Relaxed structures: Fm-3m NaCl(110) on Pna21 MgGeN2(010)

4 cells of NaCl(110) on 3 of MgGeN2(010), with [001] along [100]; the film is strained by −1.1% and −1.4% in the plane and +1.1% along its normal. The learned potential PET-MAD placed the film on the substrate, for up to three pairs of terminations. DFT then relaxed up to 6 Å on each side of the interface, with the rest of the substrate held and the rest of the film rigid, and the same atoms of each slab alone.

The interface (40 Cl, 36 Ge, 36 Mg, 72 N and 40 Na atoms), relaxed in r2SCAN+rVV10:
224
Lattice="0 5.4905 0 -15.4853 0 0 0 0 51.84" pbc="T T F"
N -12.403 2.248 6.524
N -7.241 2.248 6.524
N -2.08 2.248 6.524
Mg -10.402 2.253 6.683
Mg -5.24 2.253 6.683
Mg -0.079 2.253 6.683
N -14.778 0.36 6.8
N -9.616 0.36 6.8
N -4.454 0.36 6.8
Ge -13.025 0.684 6.96
Ge -7.863 0.684 6.96
Ge -2.702 0.684 6.96
N -12.2 5.142 8.204
N -7.038 5.142 8.204
N -1.877 5.142 8.204
Mg -12.915 3.246 8.252
Mg -7.753 3.246 8.252
Mg -2.591 3.246 8.252
Ge -10.344 5.087 8.309
Ge -5.182 5.087 8.309
Ge -0.021 5.087 8.309
N -15.01 3.3 8.418
N -9.848 3.3 8.418
N -4.686 3.3 8.418
N -14.998 0.559 9.835
N -9.836 0.559 9.835
N -4.675 0.559 9.835
Ge -10.37 2.349 9.947
Ge -5.209 2.349 9.947
Ge -0.047 2.349 9.947
Mg -12.899 0.473 10.005
Mg -7.737 0.473 10.005
Mg -2.575 0.473 10.005
N -12.226 2.425 10.067
N -7.064 2.425 10.067
N -1.902 2.425 10.067
N -14.804 3.075 11.484
N -9.642 3.075 11.484
N -4.48 3.075 11.484
Ge -12.945 3.15 11.607
Ge -7.783 3.15 11.607
Ge -2.621 3.15 11.607
Mg -10.324 5.024 11.589
Mg -5.162 5.024 11.589
Mg 0 5.024 11.589
N -12.416 4.941 11.723
N -7.254 4.941 11.723
N -2.093 4.941 11.723
N -12.416 2.195 13.128
N -7.254 2.195 13.128
N -2.093 2.195 13.128
Ge -12.945 0.405 13.244
Ge -7.783 0.405 13.244
Ge -2.621 0.405 13.244
Mg -10.324 2.278 13.261
Mg -5.162 2.278 13.261
Mg 0 2.278 13.261
N -14.804 0.33 13.367
N -9.642 0.33 13.367
N -4.48 0.33 13.367
N -12.223 5.161 14.781
N -7.061 5.161 14.781
N -1.899 5.161 14.781
Mg -12.905 3.212 14.886
Mg -7.743 3.212 14.886
Mg -2.581 3.212 14.886
Ge -10.364 5.086 14.904
Ge -5.202 5.086 14.904
Ge -0.04 5.086 14.904
N -14.997 3.295 15.019
N -9.835 3.295 15.019
N -4.673 3.295 15.019
N -14.997 0.55 16.425
N -9.835 0.55 16.425
N -4.673 0.55 16.425
Ge -10.364 2.34 16.54
Ge -5.202 2.34 16.54
Ge -0.04 2.34 16.54
Mg -12.905 0.467 16.558
Mg -7.743 0.467 16.558
Mg -2.581 0.467 16.558
N -12.223 2.415 16.663
N -7.061 2.415 16.663
N -1.899 2.415 16.663
N -14.804 3.075 18.077
N -9.642 3.075 18.077
N -4.48 3.075 18.077
Ge -12.945 3.15 18.2
Ge -7.783 3.15 18.2
Ge -2.621 3.15 18.2
Mg -10.324 5.024 18.183
Mg -5.162 5.024 18.183
Mg 0 5.024 18.183
N -12.416 4.941 18.316
N -7.254 4.941 18.316
N -2.093 4.941 18.316
N -12.416 2.195 19.721
N -7.254 2.195 19.721
N -2.093 2.195 19.721
Ge -12.945 0.405 19.837
Ge -7.783 0.405 19.837
Ge -2.621 0.405 19.837
Mg -10.324 2.278 19.855
Mg -5.162 2.278 19.855
Mg 0 2.278 19.855
N -14.803 0.33 19.971
N -9.642 0.333 19.964
N -4.477 0.328 19.966
Mg -12.899 3.22 21.439
Mg -2.583 3.218 21.439
N -12.227 5.168 21.372
N -7.062 5.165 21.368
N -1.899 5.166 21.375
Mg -7.738 3.215 21.466
Ge -10.369 5.098 21.505
Ge -5.207 5.091 21.509
Ge -0.042 5.094 21.518
N -14.987 3.304 21.628
N -9.837 3.308 21.613
N -4.676 3.299 21.621
N -15 0.556 23.043
N -9.857 0.57 23.025
N -4.663 0.558 23.024
Ge -5.202 2.332 23.147
Ge -10.355 2.358 23.145
Mg -12.915 0.49 23.178
Mg -7.77 0.478 23.167
Mg -2.581 0.494 23.185
Ge -0.022 2.34 23.152
N -12.221 2.387 23.227
N -7.057 2.377 23.249
N -1.878 2.385 23.219
Ge -2.688 3.445 24.444
Ge -13.038 3.428 24.466
Ge -7.849 3.344 24.584
N -14.799 3.089 24.699
N -9.659 3.103 24.674
N -4.446 3.102 24.657
N -7.247 4.976 24.821
Mg -5.221 5.043 24.781
Mg -10.386 5.053 24.795
N -12.415 4.986 24.89
N -2.045 4.988 24.888
Mg -0.021 5.072 24.867
Cl -7.322 2.463 26.813
Na -4.572 2.7 27.049
Na -7.44 5.289 27.04
Na -10.192 2.732 27.056
Na -15.075 2.773 27.155
Cl -4.638 5.485 27.181
Cl -10.179 0.034 27.27
Cl -15.073 0.07 27.267
Na -13.016 0.046 29.119
Cl -12.993 2.796 29.074
Na -1.484 0.044 29.248
Cl -1.531 2.793 29.196
Cl -9.248 2.897 29.643
Na -5.252 0.097 29.745
Cl -5.315 2.835 29.655
Na -9.313 0.166 29.778
Na -15.002 2.808 31.224
Cl -14.995 0.063 31.273
Cl -11.291 0.102 31.433
Cl -3.282 0.08 31.44
Na -11.268 2.849 31.389
Na -3.3 2.826 31.408
Cl -7.278 0.103 31.474
Na -7.28 2.849 31.484
Na -13.085 0.086 33.424
Na -9.214 0.086 33.424
Na -5.342 0.086 33.424
Na -1.471 0.086 33.424
Cl -13.085 2.831 33.424
Cl -9.214 2.831 33.424
Cl -5.342 2.831 33.424
Cl -1.471 2.831 33.424
Cl -15.021 0.086 35.409
Cl -11.149 0.086 35.409
Cl -7.278 0.086 35.409
Cl -3.407 0.086 35.409
Na -15.021 2.831 35.409
Na -11.149 2.831 35.409
Na -7.278 2.831 35.409
Na -3.407 2.831 35.409
Na -13.085 0.086 37.394
Na -9.214 0.086 37.394
Na -5.342 0.086 37.394
Na -1.471 0.086 37.394
Cl -13.085 2.831 37.394
Cl -9.214 2.831 37.394
Cl -5.342 2.831 37.394
Cl -1.471 2.831 37.394
Cl -15.021 0.086 39.38
Cl -11.149 0.086 39.38
Cl -7.278 0.086 39.38
Cl -3.407 0.086 39.38
Na -15.021 2.831 39.38
Na -11.149 2.831 39.38
Na -7.278 2.831 39.38
Na -3.407 2.831 39.38
Na -13.088 0.086 41.333
Na -9.217 0.086 41.333
Na -5.346 0.086 41.333
Na -1.474 0.086 41.333
Cl -13.083 2.831 41.383
Cl -9.212 2.831 41.383
Cl -5.341 2.831 41.383
Cl -1.47 2.831 41.383
Cl -15.022 0.086 43.321
Cl -11.151 0.086 43.321
Cl -7.28 0.086 43.321
Cl -3.408 0.086 43.321
Na -15.014 2.833 43.418
Na -11.143 2.833 43.418
Na -7.271 2.833 43.418
Na -3.4 2.833 43.418
Na -13.09 0.088 45.162
Na -9.219 0.088 45.162
Na -5.348 0.088 45.162
Na -1.476 0.088 45.162
Cl -13.08 2.83 45.368
Cl -9.208 2.83 45.368
Cl -5.337 2.83 45.368
Cl -1.466 2.83 45.368

The strained slab of Fm-3m NaCl(110) alone (40 Cl and 40 Na atoms), relaxed in r2SCAN+rVV10:
80
Lattice="0 5.4905 0 -15.4853 0 0 0 0 33.6" pbc="T T F"
Cl -9.166 2.843 6.867
Na -9.164 0.098 7.044
Cl -15.146 0.094 8.807
Cl -11.132 0.098 8.832
Cl -7.159 0.096 8.821
Na -11.01 2.846 8.882
Na -7.276 2.844 8.881
Na -15.132 2.841 8.981
Na -13.12 0.098 10.722
Cl -13.068 2.843 10.747
Na -9.185 0.097 10.798
Cl -5.341 2.841 10.806
Na -5.412 0.099 10.886
Na -1.382 0.098 10.883
Cl -9.178 2.842 10.861
Cl -1.493 2.842 10.868
Cl -14.981 0.096 12.822
Cl -11.161 0.096 12.777
Cl -7.293 0.097 12.833
Cl -3.405 0.097 12.768
Na -15.015 2.843 12.797
Na -11.152 2.843 12.808
Na -7.248 2.844 12.813
Na -3.424 2.843 12.777
Na -13.081 0.098 14.789
Na -9.209 0.098 14.789
Na -5.338 0.098 14.789
Na -1.467 0.098 14.789
Cl -13.081 2.843 14.789
Cl -9.209 2.843 14.789
Cl -5.338 2.843 14.789
Cl -1.467 2.843 14.789
Cl -15.016 0.098 16.774
Cl -11.145 0.098 16.774
Cl -7.274 0.098 16.774
Cl -3.402 0.098 16.774
Na -15.016 2.843 16.774
Na -11.145 2.843 16.774
Na -7.274 2.843 16.774
Na -3.402 2.843 16.774
Na -13.081 0.098 18.759
Na -9.209 0.098 18.759
Na -5.338 0.098 18.759
Na -1.467 0.098 18.759
Cl -13.081 2.843 18.759
Cl -9.209 2.843 18.759
Cl -5.338 2.843 18.759
Cl -1.467 2.843 18.759
Cl -15.016 0.098 20.744
Cl -11.145 0.098 20.744
Cl -7.274 0.098 20.744
Cl -3.402 0.098 20.744
Na -15.016 2.843 20.744
Na -11.145 2.843 20.744
Na -7.274 2.843 20.744
Na -3.402 2.843 20.744
Na -13.084 0.098 22.698
Na -9.213 0.098 22.698
Na -5.342 0.098 22.698
Na -1.47 0.098 22.698
Cl -13.079 2.843 22.747
Cl -9.208 2.843 22.747
Cl -5.337 2.843 22.747
Cl -1.465 2.843 22.747
Cl -15.018 0.098 24.686
Cl -11.147 0.098 24.686
Cl -7.275 0.098 24.686
Cl -3.404 0.098 24.686
Na -15.01 2.844 24.783
Na -11.139 2.844 24.783
Na -7.267 2.844 24.783
Na -3.396 2.844 24.783
Na -13.086 0.099 26.527
Na -9.215 0.099 26.527
Na -5.343 0.099 26.527
Na -1.472 0.099 26.527
Cl -13.076 2.842 26.733
Cl -9.204 2.842 26.733
Cl -5.333 2.842 26.733
Cl -1.462 2.842 26.733

The interface (40 Cl, 36 Ge, 36 Mg, 72 N and 40 Na atoms), relaxed in r2SCAN+rVV10:
224
Lattice="0 5.4905 0 -15.4853 0 0 0 0 53.76" pbc="T T F"
N -14.822 3.072 7.442
N -9.66 3.072 7.442
N -4.499 3.072 7.442
Mg -10.384 4.936 7.593
Mg -5.223 4.936 7.593
Mg -0.061 4.936 7.593
N -12.392 4.948 7.727
N -7.23 4.948 7.727
N -2.068 4.948 7.727
Ge -13.157 3.316 7.86
Ge -7.996 3.316 7.86
Ge -2.834 3.316 7.86
N -12.4 2.194 9.097
N -7.238 2.194 9.097
N -2.076 2.194 9.097
Ge -12.953 0.418 9.211
Ge -7.791 0.418 9.211
Ge -2.629 0.418 9.211
Mg -10.339 2.266 9.191
Mg -5.177 2.266 9.191
Mg -0.015 2.266 9.191
N -14.804 0.328 9.331
N -9.643 0.328 9.331
N -4.481 0.328 9.331
N -12.224 5.176 10.751
N -7.062 5.176 10.751
N -1.9 5.176 10.751
Mg -12.904 3.223 10.892
Mg -7.742 3.223 10.892
Mg -2.58 3.223 10.892
Ge -10.366 5.089 10.877
Ge -5.204 5.089 10.877
Ge -0.042 5.089 10.877
N -15.007 3.295 10.987
N -9.845 3.295 10.987
N -4.683 3.295 10.987
N -14.997 0.55 12.396
N -9.835 0.55 12.396
N -4.673 0.55 12.396
Mg -12.905 0.467 12.529
Mg -7.743 0.467 12.529
Mg -2.581 0.467 12.529
Ge -10.364 2.34 12.511
Ge -5.202 2.34 12.511
Ge -0.04 2.34 12.511
N -12.223 2.415 12.634
N -7.061 2.415 12.634
N -1.899 2.415 12.634
N -14.804 3.075 14.048
N -9.642 3.075 14.048
N -4.48 3.075 14.048
Ge -12.945 3.15 14.171
Ge -7.783 3.15 14.171
Ge -2.621 3.15 14.171
Mg -10.324 5.024 14.154
Mg -5.162 5.024 14.154
Mg 0 5.024 14.154
N -12.416 4.941 14.287
N -7.254 4.941 14.287
N -2.093 4.941 14.287
N -12.416 2.195 15.693
N -7.254 2.195 15.693
N -2.093 2.195 15.693
Ge -12.945 0.405 15.808
Ge -7.783 0.405 15.808
Ge -2.621 0.405 15.808
Mg -10.324 2.278 15.826
Mg -5.162 2.278 15.826
Mg 0 2.278 15.826
N -14.804 0.33 15.931
N -9.642 0.33 15.931
N -4.48 0.33 15.931
N -12.223 5.161 17.345
N -7.061 5.161 17.345
N -1.899 5.161 17.345
Mg -12.905 3.212 17.45
Mg -7.743 3.212 17.45
Mg -2.581 3.212 17.45
Ge -10.364 5.086 17.468
Ge -5.202 5.086 17.468
Ge -0.04 5.086 17.468
N -14.997 3.295 17.583
N -9.835 3.295 17.583
N -4.673 3.295 17.583
N -14.997 0.55 18.989
N -9.835 0.55 18.989
N -4.673 0.55 18.989
Mg -12.905 0.467 19.122
Mg -7.743 0.467 19.122
Mg -2.581 0.467 19.122
Ge -10.364 2.34 19.105
Ge -5.202 2.34 19.105
Ge -0.04 2.34 19.105
N -12.223 2.415 19.227
N -7.061 2.415 19.227
N -1.899 2.415 19.227
N -14.804 3.075 20.642
N -9.642 3.075 20.642
N -4.48 3.075 20.642
Mg -10.324 5.024 20.747
Mg -5.162 5.024 20.747
Mg 0 5.024 20.747
Ge -12.945 3.15 20.764
Ge -7.783 3.15 20.764
Ge -2.621 3.15 20.764
N -12.419 4.942 20.891
N -7.258 4.939 20.888
N -2.095 4.938 20.884
N -12.433 2.204 22.301
N -7.257 2.195 22.289
N -2.099 2.192 22.282
Ge -12.952 0.405 22.419
Ge -7.794 0.406 22.411
Ge -2.621 0.399 22.411
Mg -15.483 2.276 22.42
Mg -10.334 2.272 22.375
Mg -5.164 2.261 22.376
N -14.81 0.313 22.53
N -9.651 0.329 22.504
N -4.484 0.317 22.513
N -1.913 5.142 23.95
Ge -5.232 5.076 24.044
N -12.216 5.166 23.96
N -7.081 5.162 23.955
Mg -12.931 3.232 24.113
Mg -7.742 3.212 24.092
Mg -2.6 3.196 24.076
N -9.788 3.312 24.138
Ge -10.358 5.082 24.051
Ge -0.054 5.08 24.082
N -14.995 3.301 24.22
N -4.676 3.3 24.156
Ge -10.513 2.177 25.368
Ge -5.414 2.184 25.404
N -4.699 0.537 25.534
N -14.961 0.559 25.549
N -9.751 0.554 25.51
Ge -0.244 2.232 25.542
Mg -12.902 0.533 25.743
Mg -2.683 0.496 25.706
Mg -7.736 0.473 25.81
N -12.168 2.437 25.833
N -1.982 2.377 25.801
N -7.076 2.437 25.881
Cl -14.968 2.802 27.778
Na -15.261 5.456 27.771
Na -2.399 2.718 28.073
Na -12.214 2.741 28.151
Na -7.347 2.719 28.215
Cl -12.463 5.438 28.153
Cl -2.516 5.407 28.203
Cl -7.444 5.417 28.259
Cl -9.385 2.693 30.19
Cl -5.367 2.69 30.196
Na -5.415 5.437 30.198
Na -9.306 5.44 30.286
Cl -1.574 2.667 30.644
Cl -13.14 2.695 30.688
Na -13.108 5.444 30.726
Na -1.648 5.412 30.738
Na -7.361 2.689 32.262
Cl -7.358 5.435 32.306
Na -11.137 2.691 32.428
Na -3.591 2.68 32.409
Cl -11.123 5.436 32.443
Cl -3.62 5.426 32.438
Na -15.11 2.684 32.498
Cl -15.116 5.429 32.486
Cl -13.173 2.686 34.436
Cl -9.302 2.686 34.436
Cl -5.43 2.686 34.436
Cl -1.559 2.686 34.436
Na -13.173 5.432 34.436
Na -9.302 5.432 34.436
Na -5.43 5.432 34.436
Na -1.559 5.432 34.436
Na -15.109 2.686 36.421
Na -11.237 2.686 36.421
Na -7.366 2.686 36.421
Na -3.495 2.686 36.421
Cl -15.109 5.432 36.421
Cl -11.237 5.432 36.421
Cl -7.366 5.432 36.421
Cl -3.495 5.432 36.421
Cl -13.173 2.686 38.407
Cl -9.302 2.686 38.407
Cl -5.43 2.686 38.407
Cl -1.559 2.686 38.407
Na -13.173 5.432 38.407
Na -9.302 5.432 38.407
Na -5.43 5.432 38.407
Na -1.559 5.432 38.407
Na -15.109 2.686 40.392
Na -11.237 2.686 40.392
Na -7.366 2.686 40.392
Na -3.495 2.686 40.392
Cl -15.109 5.432 40.392
Cl -11.237 5.432 40.392
Cl -7.366 5.432 40.392
Cl -3.495 5.432 40.392
Na -13.177 5.432 42.345
Na -9.305 5.432 42.345
Na -5.434 5.432 42.345
Na -1.563 5.432 42.345
Cl -13.172 2.686 42.395
Cl -9.3 2.686 42.395
Cl -5.429 2.686 42.395
Cl -1.558 2.686 42.395
Cl -15.111 5.432 44.334
Cl -11.239 5.432 44.334
Cl -7.368 5.432 44.334
Cl -3.497 5.432 44.334
Na -15.102 2.688 44.431
Na -11.231 2.688 44.431
Na -7.36 2.688 44.431
Na -3.488 2.688 44.431
Na -13.178 5.433 46.175
Na -9.307 5.433 46.175
Na -5.436 5.433 46.175
Na -1.564 5.433 46.175
Cl -13.168 2.685 46.38
Cl -9.297 2.685 46.38
Cl -5.425 2.685 46.38
Cl -1.554 2.685 46.38
